Relaxed structures from a DFT study of the I2 stacking fault on (0001) in a random wurtzite Ga0.917Sc0.083N alloy

They can include metastable forms and reference structures, such as a clean host or a free molecule. Learned potentials proposed many of the starting structures, and made any amorphous part.

The alloy (Ga66N72Sc6), relaxed in r2SCAN:
144
Lattice="9.6379 -5.5644 0 0 11.1289 0 0 1.8548 15.6199" pbc="T T T"
Sc 8.006 0.906 0.219
Ga 6.407 -1.901 0.309
Ga 1.601 0.923 0.339
Ga 4.784 0.925 0.344
Ga 0.011 3.671 0.328
Ga 3.209 3.718 0.34
Ga 6.398 3.736 0.311
Ga 1.671 6.492 0.293
Ga 4.82 6.499 0.327
Ga 8.024 6.489 0.322
Ga 0.026 9.332 0.314
Ga 3.219 9.277 0.308
N 1.722 6.447 2.231
N 6.396 -1.876 2.264
N 1.615 0.94 2.286
N 4.798 0.916 2.294
N 7.94 0.887 2.274
N 0.003 3.711 2.31
N 3.239 3.697 2.286
N 6.429 3.712 2.281
N 4.841 6.491 2.282
N 8.015 6.507 2.28
N 3.211 9.271 2.269
N 0.003 9.397 2.259
Ga 4.809 -0.932 2.918
Ga 7.98 -0.939 2.904
Ga 0 1.827 2.906
Ga 3.21 1.856 2.922
Ga 6.389 1.851 2.922
Ga 1.657 4.635 2.902
Ga 4.827 4.643 2.919
Ga 8.021 4.664 2.931
Sc 0.015 7.42 2.878
Ga 3.252 7.419 2.919
Ga 6.422 7.423 2.922
Ga 1.626 10.23 2.919
N 7.928 -0.877 4.848
N 0.006 1.743 4.842
N 1.703 4.695 4.842
N 4.794 -0.919 4.872
N 3.205 1.855 4.882
N 6.4 1.86 4.878
N 4.83 4.648 4.873
N 8.028 4.614 4.918
N 0.007 7.396 4.948
N 3.232 7.435 4.881
N 6.419 7.431 4.877
N 1.627 10.182 4.872
Sc 9.637 -1.852 5.477
Ga 6.386 -1.836 5.514
Ga 1.614 0.893 5.518
Ga 4.806 0.926 5.52
Ga 8.001 0.945 5.528
Ga 3.235 3.713 5.508
Ga 6.395 3.693 5.511
Ga 1.644 6.505 5.54
Ga 4.825 6.494 5.519
Ga 8.019 6.492 5.503
Ga 0.037 9.254 5.517
Ga 3.22 9.273 5.525
N 8.023 6.603 7.447
N 6.415 -1.811 7.467
N 1.597 0.917 7.481
N 4.8 0.92 7.48
N 8.029 0.934 7.491
N 3.178 3.695 7.461
N 6.323 3.653 7.455
N 1.637 6.471 7.498
N 4.825 6.489 7.48
N 0.122 9.211 7.454
N 3.241 9.272 7.482
N 0.001 3.731 7.553
Ga 4.818 -0.915 8.124
Ga 8.024 -0.915 8.139
Ga 6.405 1.832 8.12
Ga 0.001 1.875 8.127
Ga 3.2 1.851 8.109
Ga 1.611 4.633 8.144
Ga 4.766 4.619 8.098
Sc 8.052 4.62 8.056
Ga 0.03 7.389 8.118
Ga 3.226 7.424 8.118
Ga 6.414 7.478 8.094
Ga 1.648 10.192 8.127
N 4.725 4.588 10.049
N 6.42 7.53 10.044
N 9.621 -3.726 10.083
N 4.812 -0.897 10.084
N 8.033 -0.908 10.098
N 3.192 1.844 10.073
N 6.441 1.849 10.081
N 1.599 4.631 10.1
N 8.105 4.579 10.131
N 0.018 7.401 10.094
N 3.218 7.438 10.073
N 1.626 10.201 10.09
Ga 8.035 -2.756 10.722
Ga 3.212 0.009 10.729
Ga 6.424 0 10.727
Ga 4.813 2.748 10.691
Ga 1.582 2.768 10.71
Ga 0.006 5.557 10.73
Ga 3.186 5.587 10.71
Sc 6.409 5.578 10.734
Ga 1.612 8.349 10.725
Ga 4.81 8.388 10.717
Ga 0.027 11.119 10.744
Ga 8.057 2.747 10.764
N 4.898 2.724 12.638
N 8.016 -2.79 12.689
N 3.216 0.009 12.69
N 6.432 -0.026 12.683
N 1.523 2.733 12.656
N 0.014 5.548 12.689
N 9.634 5.562 12.704
N 3.213 5.673 12.661
N 1.611 8.366 12.688
N 4.822 8.37 12.679
N 8.054 2.762 12.76
N 6.413 5.581 12.795
Ga 6.424 -1.865 13.333
Ga 9.614 -1.873 13.336
Ga 1.598 0.916 13.332
Ga 4.844 0.907 13.326
Ga 8.038 0.869 13.326
Sc 3.213 3.714 13.324
Ga 6.417 3.709 13.334
Ga 1.596 6.518 13.329
Ga 0.032 9.293 13.346
Ga 3.223 9.287 13.324
Ga 4.807 6.54 13.361
Ga 8.036 6.496 13.359
N 6.418 -1.885 15.289
N 8.031 0.778 15.265
N 1.632 0.949 15.288
N 4.826 0.93 15.291
N 0.003 3.682 15.303
N 6.301 3.766 15.272
N 1.599 6.486 15.294
N 4.792 6.519 15.315
N 8.03 6.495 15.309
N 0.105 9.339 15.308
N 3.249 9.289 15.277
N 3.188 3.717 15.383

The alloy (Ga66N72Sc6), relaxed in r2SCAN:
144
Lattice="9.6379 -5.5644 0 0 11.1289 0 1.6063 -0.9274 15.6193" pbc="T T T"
Sc 8.008 0.906 0.224
Ga 3.217 -1.85 0.308
Ga 6.409 -1.9 0.307
Ga 9.648 -1.891 0.328
Ga 1.601 0.922 0.339
Ga 4.783 0.923 0.345
Ga 3.21 3.718 0.338
Ga 6.398 3.736 0.311
Ga 9.663 3.767 0.315
Ga 1.669 6.493 0.295
Ga 4.821 6.497 0.325
Ga 8.024 6.489 0.322
N 1.719 6.447 2.233
N 8.015 -4.621 2.279
N 6.397 -1.874 2.263
N 9.64 -1.851 2.31
N 1.616 0.938 2.285
N 4.797 0.915 2.296
N 7.941 0.886 2.279
N 3.24 3.698 2.285
N 6.428 3.713 2.282
N 9.64 3.833 2.261
N 4.841 6.49 2.279
N 3.209 9.272 2.269
Ga 6.421 -3.705 2.919
Ga 9.639 -3.736 2.902
Ga 1.624 -0.899 2.922
Ga 4.809 -0.935 2.918
Ga 7.979 -0.94 2.909
Ga 3.209 1.857 2.922
Ga 6.389 1.851 2.922
Sc 9.652 1.857 2.884
Ga 1.658 4.633 2.903
Ga 4.826 4.643 2.919
Ga 8.02 4.666 2.932
Ga 3.253 7.418 2.916
N 9.648 -3.818 4.836
N 1.708 4.69 4.843
N 6.418 -3.696 4.873
N 4.793 -0.927 4.872
N 7.927 -0.881 4.854
N 3.202 1.859 4.883
N 6.397 1.858 4.878
N 4.83 4.649 4.873
N 8.025 4.619 4.921
N 3.234 7.434 4.876
N 1.624 10.181 4.877
N 9.644 1.83 4.955
Ga 8.021 -4.624 5.494
Sc 9.64 -1.852 5.48
Ga 6.385 -1.841 5.524
Ga 1.613 0.895 5.518
Ga 4.799 0.92 5.51
Ga 7.997 0.943 5.53
Ga 3.241 3.715 5.52
Ga 6.393 3.692 5.509
Ga 9.667 3.69 5.523
Ga 1.651 6.5 5.534
Ga 4.826 6.496 5.519
Ga 3.217 9.268 5.526
N 8.033 -4.49 7.432
N 6.415 -1.82 7.485
N 1.596 0.919 7.481
N 4.781 0.901 7.461
N 8.021 0.932 7.495
N 6.322 3.649 7.452
N 9.733 3.649 7.464
N 3.197 3.702 7.483
N 1.651 6.465 7.485
N 4.831 6.495 7.478
N 3.229 9.262 7.484
N 9.655 -1.824 7.556
Sc 8.027 4.668 8.037
Ga 6.416 -3.664 8.114
Ga 9.651 -3.676 8.137
Ga 1.632 -0.941 8.118
Ga 4.808 -0.927 8.123
Ga 8.033 -0.918 8.138
Ga 3.202 1.848 8.111
Ga 6.372 1.819 8.101
Ga 9.68 1.811 8.098
Ga 4.79 4.637 8.112
Ga 3.23 7.416 8.128
Ga 1.624 4.638 8.157
N 6.421 -3.682 10.077
N 9.649 -3.702 10.097
N 4.799 -0.939 10.083
N 8.045 -0.929 10.095
N 3.196 1.846 10.074
N 6.328 1.8 10.051
N 9.727 1.787 10.059
N 1.635 4.624 10.119
N 4.819 4.656 10.069
N 8.027 4.729 10.106
N 3.236 7.418 10.089
N 1.593 10.189 10.074
Ga 9.648 -5.544 10.74
Ga 4.821 -2.776 10.73
Ga 8.036 -2.785 10.721
Ga 3.188 -0.012 10.707
Ga 6.417 -0.036 10.703
Ga 1.616 2.773 10.732
Ga 4.787 2.802 10.698
Sc 8.029 2.769 10.728
Ga 3.225 5.572 10.737
Ga 6.412 5.603 10.728
Ga 1.631 8.335 10.718
Ga 9.667 -0.029 10.753
N 6.501 -0.057 12.647
N 4.82 -2.773 12.69
N 8.039 -2.808 12.678
N 3.127 -0.045 12.653
N 1.622 2.768 12.69
N 4.816 2.891 12.652
N 3.218 5.588 12.697
N 6.422 5.593 12.687
N 9.628 5.561 12.702
N 1.593 8.344 12.685
N 9.659 -0.011 12.751
N 8.022 2.792 12.79
Ga 6.449 -1.877 13.327
Ga 9.644 -1.907 13.32
Ga 1.585 0.914 13.342
Sc 4.817 0.934 13.324
Ga 8.022 0.925 13.34
Ga 3.204 3.739 13.329
Ga 1.636 6.515 13.343
Ga 4.827 6.509 13.333
Ga 8.03 6.483 13.333
Ga 3.198 9.263 13.323
Ga 9.64 3.715 13.357
Ga 6.415 3.756 13.352
N 9.637 -2.001 15.26
N 6.432 -1.854 15.291
N 3.236 -1.833 15.282
N 1.61 0.901 15.307
N 7.908 0.983 15.277
N 3.206 3.705 15.293
N 6.399 3.735 15.308
N 9.636 3.712 15.308
N 4.854 6.508 15.283
N 8.024 6.462 15.289
N 1.711 6.558 15.306
N 4.794 0.934 15.383

The alloy (Ga66N72Sc6), relaxed in r2SCAN:
144
Lattice="9.6379 -5.5644 0 0 11.1289 0 -1.6063 -0.9274 15.62" pbc="T T T"
Sc 8.003 0.906 0.221
Ga 8.022 -4.64 0.32
Ga 3.218 -1.852 0.307
Ga 6.407 -1.899 0.308
Ga 1.6 0.922 0.339
Ga 4.784 0.924 0.346
Ga 0.01 3.672 0.327
Ga 3.21 3.718 0.34
Ga 6.397 3.736 0.31
Ga 1.671 6.49 0.294
Ga 4.819 6.497 0.326
Ga 0.024 9.331 0.313
N 1.721 6.446 2.232
N 8.015 -4.623 2.277
N 3.211 -1.856 2.268
N 6.396 -1.874 2.263
N 1.615 0.939 2.287
N 4.798 0.915 2.297
N 7.939 0.885 2.276
N 0.003 3.713 2.31
N 3.24 3.698 2.287
N 6.428 3.712 2.281
N 4.841 6.49 2.281
N 0.001 9.398 2.258
Ga 6.423 -3.705 2.919
Ga 1.625 -0.9 2.918
Ga 4.81 -0.933 2.921
Ga 7.98 -0.941 2.906
Ga -0.001 1.828 2.902
Ga 3.211 1.857 2.923
Ga 6.389 1.851 2.923
Ga 1.658 4.634 2.905
Ga 4.827 4.643 2.92
Ga 8.019 4.665 2.931
Sc 0.014 7.422 2.877
Ga 3.252 7.42 2.916
N 7.929 -0.883 4.849
N 0.004 1.745 4.836
N 1.706 4.694 4.847
N 6.422 -3.697 4.872
N 1.624 -0.95 4.871
N 4.797 -0.923 4.878
N 3.206 1.857 4.886
N 6.4 1.858 4.879
N 8.024 4.616 4.916
N 4.832 4.651 4.874
N 0.007 7.398 4.946
N 3.232 7.438 4.876
Ga 8.02 -4.635 5.502
Ga 3.219 -1.855 5.527
Ga 6.389 -1.843 5.523
Ga 1.609 0.892 5.508
Ga 4.806 0.924 5.521
Ga 8.004 0.94 5.522
Sc 0.001 3.711 5.481
Ga 3.241 3.717 5.517
Ga 6.394 3.691 5.512
Ga 1.646 6.508 5.536
Ga 4.826 6.501 5.511
Ga 0.029 9.256 5.52
N 8.028 -4.52 7.445
N 3.237 -1.853 7.486
N 6.423 -1.828 7.483
N 1.587 0.914 7.463
N 4.8 0.912 7.482
N 8.037 0.92 7.481
N 6.317 3.644 7.456
N 3.196 3.705 7.479
N 1.64 6.481 7.491
N 4.826 6.51 7.465
N 0.098 9.218 7.459
N 0.01 3.732 7.558
Ga 6.418 -3.671 8.115
Ga 1.634 -0.937 8.119
Ga 4.826 -0.924 8.125
Ga 8.03 -0.923 8.149
Ga 3.185 1.841 8.093
Ga 6.417 1.813 8.112
Ga 0.007 1.876 8.132
Ga 1.618 4.645 8.14
Sc 8.024 4.635 8.064
Ga 4.786 4.658 8.099
Ga 0.028 7.391 8.11
Ga 3.225 7.429 8.123
N 3.12 1.803 10.044
N 4.811 4.747 10.048
N 6.432 -3.691 10.081
N 1.591 -0.94 10.081
N 4.838 -0.929 10.084
N 8.043 -0.94 10.113
N -0.013 1.838 10.093
N 6.504 1.79 10.069
N 8.009 4.623 10.14
N 1.617 4.656 10.09
N 0.017 7.411 10.081
N 3.211 7.448 10.081
Ga 4.822 -2.78 10.721
Ga 8.038 -2.791 10.729
Ga -0.021 -0.017 10.728
Ga 3.209 -0.033 10.695
Ga 1.579 2.799 10.707
Sc 4.811 2.789 10.709
Ga 8.055 2.763 10.737
Ga 0.007 5.566 10.732
Ga 3.207 5.607 10.725
Ga 6.423 5.595 10.737
Ga 1.605 8.349 10.724
Ga 6.449 -0.027 10.759
N 3.293 -0.057 12.64
N 4.827 -2.806 12.678
N 8.046 -2.799 12.687
N -0.077 -0.046 12.673
N 8.021 2.771 12.699
N 1.607 2.888 12.659
N 0.005 5.583 12.694
N 3.218 5.591 12.684
N 6.405 5.564 12.699
N 1.608 8.354 12.687
N 6.446 -0.012 12.755
N 4.81 2.797 12.775
Ga 8.007 -4.653 13.34
Ga 3.236 -1.876 13.323
Ga 6.432 -1.908 13.321
Sc 1.612 0.933 13.331
Ga 4.811 0.93 13.333
Ga -0.008 3.735 13.329
Ga 1.616 6.505 13.327
Ga 4.815 6.487 13.339
Ga -0.013 9.259 13.329
Ga 8.064 0.943 13.35
Ga 6.428 3.715 13.354
Ga 3.204 3.757 13.353
N 8.033 -4.665 15.306
N 6.424 -2.002 15.261
N 3.218 -1.853 15.289
N 4.693 0.985 15.271
N -0.007 3.702 15.293
N 3.186 3.735 15.309
N 6.422 3.712 15.305
N 1.641 6.506 15.279
N 4.81 6.464 15.293
N -1.503 6.555 15.312
N 0.023 9.293 15.286
N 1.582 0.934 15.388

The alloy (Ga66N72Sc6), relaxed in r2SCAN:
144
Lattice="9.6379 -5.5644 0 0 11.1289 0 1.6063 0.9274 15.6161" pbc="T T T"
Ga 6.411 -1.893 0.303
Ga 9.646 -1.889 0.324
Ga 1.598 0.921 0.341
Ga 4.794 0.93 0.341
Sc 8.006 0.908 0.27
Ga 3.217 3.72 0.339
Ga 6.401 3.732 0.319
Ga 9.655 3.765 0.307
Ga 1.668 6.491 0.292
Ga 4.823 6.496 0.322
Ga 8.021 6.484 0.318
Ga 3.218 9.278 0.308
N 1.722 6.448 2.229
N 6.4 -1.873 2.26
N 9.641 -1.851 2.309
N 1.616 0.94 2.284
N 4.806 0.919 2.296
N 7.943 0.891 2.314
N 3.245 3.701 2.288
N 6.431 3.713 2.289
N 9.638 3.837 2.257
N 4.843 6.488 2.279
N 8.016 6.504 2.277
N 3.212 9.273 2.268
Ga 9.64 -3.736 2.9
Ga 4.813 -0.932 2.916
Ga 7.981 -0.944 2.915
Ga 3.213 1.858 2.917
Ga 6.387 1.857 2.942
Sc 9.662 1.863 2.888
Ga 1.659 4.635 2.9
Ga 4.83 4.644 2.927
Ga 8.021 4.665 2.941
Ga 3.255 7.418 2.913
Ga 6.422 7.424 2.914
Ga 1.626 10.232 2.916
N 9.649 -3.82 4.834
N 1.707 4.695 4.842
N 4.796 -0.925 4.871
N 7.927 -0.883 4.856
N 3.205 1.857 4.879
N 6.397 1.865 4.898
N 4.835 4.647 4.885
N 8.025 4.616 4.936
N 3.233 7.434 4.873
N 6.419 7.431 4.868
N 1.629 10.184 4.868
N 9.647 1.833 4.953
Sc 9.641 -1.853 5.476
Ga 6.386 -1.844 5.522
Ga 1.616 0.895 5.517
Ga 4.799 0.92 5.519
Ga 8.003 0.941 5.526
Ga 3.236 3.713 5.513
Ga 6.394 3.695 5.542
Ga 9.681 3.691 5.519
Ga 1.648 6.506 5.538
Ga 4.825 6.5 5.517
Ga 8.022 6.507 5.495
Ga 3.22 9.27 5.521
N 8.035 6.639 7.433
N 6.416 -1.832 7.479
N 9.643 -1.827 7.547
N 1.602 0.921 7.481
N 4.787 0.9 7.472
N 8.032 0.924 7.484
N 9.768 3.649 7.453
N 3.178 3.699 7.47
N 6.322 3.653 7.51
N 1.636 6.476 7.492
N 4.823 6.502 7.473
N 3.236 9.263 7.475
Sc 8.073 4.664 8.017
Ga 9.654 -3.676 8.135
Ga 4.815 -0.938 8.119
Ga 8.023 -0.925 8.138
Ga 6.395 1.793 8.108
Ga 9.664 1.829 8.112
Ga 3.206 1.853 8.118
Ga 1.605 4.645 8.14
Ga 4.752 4.65 8.106
Ga 3.219 7.422 8.129
Ga 6.417 7.455 8.118
Ga 1.655 10.194 8.128
N 4.699 4.698 10.048
N 9.659 -3.7 10.09
N 4.814 -0.97 10.068
N 8.025 -0.948 10.093
N 6.416 1.729 10.051
N 3.215 1.858 10.082
N 9.632 1.856 10.081
N 1.571 4.657 10.087
N 8.15 4.701 10.07
N 3.194 7.432 10.086
N 6.424 7.41 10.083
N 1.641 10.206 10.087
Sc 6.431 3.72 10.629
Ga 6.423 -1.865 10.722
Ga 9.63 -1.857 10.713
Ga 1.614 0.927 10.724
Ga 4.805 0.868 10.701
Ga 8.037 0.897 10.718
Ga 3.154 3.726 10.71
Ga 9.682 3.715 10.725
Ga 1.597 6.501 10.728
Ga 4.793 6.514 10.72
Ga 8.057 6.518 10.729
Ga 3.219 9.267 10.725
N 4.821 0.824 12.647
N 6.435 -1.872 12.681
N 9.617 -1.869 12.669
N 1.609 0.923 12.689
N 8.035 0.93 12.687
N 9.664 3.709 12.696
N 3.112 3.757 12.658
N 6.48 3.768 12.688
N 1.589 6.511 12.696
N 4.812 6.495 12.687
N 8.041 6.506 12.689
N 3.221 9.259 12.681
Ga 8.03 -2.786 13.328
Ga 3.209 -0.028 13.319
Ga 6.436 -0.026 13.318
Ga 9.636 -0.03 13.305
Ga 1.569 2.78 13.328
Sc 4.8 2.776 13.336
Ga 8.035 2.804 13.309
Ga 3.188 5.582 13.323
Ga 6.436 5.595 13.334
Ga 9.636 5.565 13.324
Ga 4.83 8.348 13.32
Ga 1.63 8.359 13.335
N 8.026 -2.806 15.285
N 9.638 -0.126 15.253
N 3.232 0.018 15.278
N 6.43 0.004 15.286
N 1.604 2.756 15.298
N 7.931 2.838 15.26
N 3.21 5.556 15.289
N 6.41 5.588 15.297
N 9.627 5.564 15.284
N 1.699 8.403 15.303
N 4.854 8.36 15.274
N 4.796 2.788 15.396

The alloy (Ga66N72Sc6), relaxed in r2SCAN:
144
Lattice="9.6379 -5.5644 0 0 11.1289 0 -1.6063 0.9274 15.6205" pbc="T T T"
Ga 3.216 -1.854 0.307
Ga 6.411 -1.893 0.3
Ga 1.598 0.923 0.332
Ga 4.782 0.926 0.341
Sc 8 0.915 0.262
Ga 0.009 3.681 0.324
Ga 3.217 3.717 0.331
Ga 6.4 3.732 0.318
Ga 1.676 6.488 0.298
Ga 4.827 6.49 0.314
Ga 8.024 6.492 0.323
Ga 0.021 9.33 0.308
N 1.724 6.445 2.233
N 8.017 -4.621 2.28
N 6.399 -1.873 2.258
N 1.616 0.941 2.279
N 4.8 0.917 2.294
N 7.94 0.89 2.306
N 0.002 3.716 2.308
N 3.244 3.699 2.281
N 6.43 3.712 2.286
N 4.845 6.486 2.273
N 3.21 9.271 2.267
N 0.001 9.401 2.257
Ga 6.422 -3.705 2.914
Ga 1.625 -0.896 2.916
Ga 4.811 -0.933 2.914
Ga 7.979 -0.944 2.914
Ga 0.003 1.83 2.9
Ga 3.21 1.857 2.917
Ga 6.384 1.855 2.936
Ga 1.66 4.633 2.9
Ga 4.829 4.643 2.923
Ga 8.021 4.667 2.935
Sc 0.023 7.426 2.883
Ga 3.257 7.417 2.912
N 0.01 1.745 4.835
N 1.706 4.693 4.842
N 6.42 -3.697 4.868
N 4.796 -0.924 4.869
N 7.926 -0.883 4.855
N 3.204 1.857 4.879
N 6.396 1.864 4.89
N 4.834 4.648 4.88
N 8.025 4.617 4.925
N 0.009 7.398 4.949
N 3.233 7.434 4.872
N 1.627 10.184 4.87
Ga 8.023 -4.626 5.496
Ga 3.221 -1.859 5.519
Ga 6.383 -1.844 5.521
Ga 1.614 0.896 5.517
Ga 4.8 0.92 5.516
Ga 8.001 0.943 5.522
Sc 0.002 3.712 5.478
Ga 3.237 3.714 5.512
Ga 6.397 3.694 5.53
Ga 1.648 6.505 5.536
Ga 4.826 6.5 5.513
Ga 0.036 9.256 5.517
N 8.035 -4.5 7.436
N 3.239 -1.866 7.474
N 6.41 -1.829 7.48
N 1.6 0.921 7.482
N 4.789 0.903 7.47
N 8.028 0.928 7.48
N 3.183 3.701 7.469
N 6.326 3.651 7.488
N 1.636 6.475 7.492
N 4.825 6.504 7.467
N 0.116 9.214 7.452
N 0.004 3.738 7.551
Sc 8.059 4.657 8.043
Ga 6.418 -3.674 8.113
Ga 1.651 -0.942 8.114
Ga 4.811 -0.93 8.127
Ga 8.017 -0.919 8.13
Ga 6.393 1.802 8.11
Ga 0.012 1.887 8.137
Ga 3.207 1.853 8.113
Ga 1.609 4.642 8.144
Ga 4.766 4.65 8.093
Ga 0.024 7.391 8.109
Ga 3.221 7.421 8.127
N 4.73 4.703 10.027
N 6.428 -3.712 10.076
N 1.634 -0.941 10.066
N 4.807 -0.948 10.085
N 8.012 -0.935 10.08
N 6.413 1.743 10.054
N 0.016 1.866 10.096
N 3.212 1.858 10.077
N 1.584 4.646 10.097
N 8.122 4.687 10.106
N -0.005 7.411 10.079
N 3.2 7.43 10.085
Ga 8.051 -4.61 10.739
Ga 6.416 -1.862 10.714
Ga 1.613 0.902 10.699
Ga 4.801 0.895 10.722
Ga 8.033 0.905 10.722
Ga -0.027 3.724 10.705
Ga 3.195 3.73 10.691
Sc 6.414 3.707 10.706
Ga 1.603 6.494 10.727
Ga 4.803 6.516 10.713
Ga 0.039 9.269 10.721
Ga 3.216 9.267 10.727
N 1.613 0.827 12.646
N 3.284 3.768 12.631
N 8.034 -4.631 12.703
N 6.405 -1.868 12.667
N 4.815 0.927 12.69
N 8.016 0.946 12.694
N -0.096 3.761 12.657
N 1.603 6.491 12.69
N 4.834 6.5 12.678
N 0.019 9.255 12.683
N 3.227 9.255 12.685
N 6.446 3.707 12.791
Ga 8 -2.774 13.334
Ga 3.22 -0.03 13.325
Ga 6.422 -0.028 13.303
Sc 1.599 2.783 13.314
Ga 4.81 2.798 13.326
Ga -0.022 5.583 13.326
Ga 3.23 5.588 13.318
Ga 1.623 8.343 13.326
Ga 4.822 8.338 13.326
Ga 0 11.103 13.316
Ga 8.065 2.793 13.355
Ga 6.427 5.573 13.352
N 8.03 -2.801 15.303
N 6.425 -0.121 15.253
N 0.021 0.018 15.278
N 3.215 0.001 15.291
N 4.697 2.837 15.269
N 0 5.557 15.292
N 3.2 5.58 15.285
N 6.416 5.573 15.306
N 4.816 8.322 15.284
N -1.503 8.399 15.323
N 1.646 8.357 15.279
N 1.582 2.788 15.379

The alloy (Ga66N72Sc6), relaxed in r2SCAN:
144
Lattice="9.6379 -5.5644 0 0 11.1289 0 0 -1.8548 15.6213" pbc="T T T"
Ga 8.023 -4.644 0.318
Ga 3.22 -1.853 0.308
Ga 6.411 -1.888 0.31
Ga 1.599 0.922 0.333
Ga 4.79 0.932 0.332
Sc 8 0.918 0.262
Ga 0.005 3.677 0.323
Ga 3.209 3.716 0.34
Ga 6.401 3.733 0.316
Ga 1.668 6.491 0.286
Ga 4.822 6.493 0.318
Ga 0.025 9.326 0.311
N 1.721 6.447 2.225
N 8.017 -4.626 2.277
N 3.212 -1.858 2.268
N 6.399 -1.872 2.264
N 1.616 0.939 2.279
N 4.803 0.919 2.289
N 7.941 0.891 2.307
N 0.001 3.713 2.307
N 3.241 3.697 2.286
N 6.43 3.71 2.285
N 4.842 6.486 2.276
N 0.003 9.397 2.259
Ga 6.422 -3.706 2.913
Ga 1.627 -0.898 2.916
Ga 4.812 -0.931 2.915
Ga 7.98 -0.944 2.914
Ga 0.002 1.827 2.899
Ga 3.211 1.855 2.917
Ga 6.385 1.856 2.938
Ga 1.657 4.634 2.898
Ga 4.828 4.642 2.921
Ga 8.022 4.664 2.935
Sc 0.023 7.424 2.888
Ga 3.254 7.416 2.913
N 0.01 1.744 4.834
N 1.706 4.695 4.839
N 6.419 -3.697 4.868
N 1.628 -0.945 4.87
N 4.796 -0.924 4.871
N 7.927 -0.883 4.854
N 3.204 1.856 4.879
N 6.397 1.863 4.893
N 4.834 4.647 4.878
N 8.026 4.616 4.927
N 3.233 7.434 4.874
N 0.01 7.399 4.952
Ga 8.021 -4.626 5.494
Ga 3.22 -1.858 5.521
Ga 6.385 -1.843 5.522
Ga 1.614 0.895 5.517
Ga 4.799 0.92 5.518
Ga 8.004 0.941 5.523
Sc 0.003 3.713 5.475
Ga 3.237 3.714 5.51
Ga 6.395 3.696 5.531
Ga 1.647 6.503 5.538
Ga 4.826 6.497 5.513
Ga 0.039 9.257 5.519
N 8.031 -4.498 7.433
N 3.237 -1.864 7.478
N 6.414 -1.828 7.482
N 1.597 0.922 7.482
N 4.788 0.904 7.472
N 8.036 0.924 7.479
N 0.006 3.742 7.547
N 3.181 3.7 7.467
N 6.322 3.654 7.49
N 1.636 6.471 7.492
N 4.827 6.497 7.469
N 0.122 9.216 7.455
Sc 8.06 4.657 8.036
Ga 6.415 -3.672 8.115
Ga 1.65 -0.936 8.127
Ga 4.814 -0.931 8.126
Ga 8.024 -0.922 8.141
Ga 6.402 1.801 8.096
Ga 0.007 1.893 8.127
Ga 3.203 1.855 8.112
Ga 1.611 4.638 8.149
Ga 4.759 4.644 8.107
Ga 0.028 7.392 8.11
Ga 3.222 7.417 8.116
N 6.436 1.741 10.03
N 6.42 -3.708 10.079
N 9.635 -3.688 10.079
N 1.633 -0.922 10.088
N 4.81 -0.947 10.085
N 8.026 -0.943 10.098
N 3.205 1.858 10.074
N 1.587 4.64 10.104
N 4.713 4.688 10.05
N 8.123 4.684 10.095
N 0.005 7.417 10.08
N 3.202 7.42 10.066
Ga 8.043 -4.615 10.722
Ga 3.217 -1.88 10.71
Ga 6.42 -1.856 10.727
Ga 9.629 -1.849 10.729
Ga 1.585 0.94 10.703
Ga 4.818 0.911 10.686
Ga 8.047 0.902 10.718
Ga 3.177 3.711 10.729
Sc 6.416 3.7 10.693
Ga 1.61 6.492 10.718
Ga 4.8 6.51 10.714
Ga 0.037 9.274 10.73
N 4.885 0.991 12.627
N 8.011 -4.642 12.677
N 3.222 -1.954 12.655
N 6.425 -1.851 12.692
N 9.619 -1.836 12.699
N 8.055 0.932 12.69
N 1.51 0.976 12.652
N 3.204 3.704 12.694
N 1.618 6.479 12.675
N 4.833 6.476 12.678
N 0.013 9.266 12.698
N 6.436 3.715 12.771
Ga 9.606 -5.565 13.326
Ga 4.832 -2.809 13.326
Ga 8.027 -2.805 13.313
Sc 3.206 0.003 13.317
Ga 6.426 0.027 13.294
Ga 1.577 2.798 13.328
Ga 4.825 2.802 13.348
Ga 8.041 2.781 13.349
Ga 0.024 5.58 13.328
Ga 3.225 5.564 13.316
Ga 6.426 5.564 13.348
Ga 1.613 8.319 13.325
N 6.315 0.063 15.245
N 9.636 -5.588 15.298
N 8.03 -2.901 15.261
N 4.825 -2.778 15.292
N 1.601 2.773 15.293
N 4.795 2.795 15.307
N 8.03 2.778 15.304
N 6.42 5.549 15.302
N 0.093 5.621 15.299
N 3.248 5.577 15.272
N 1.631 8.363 15.284
N 3.189 0.007 15.382
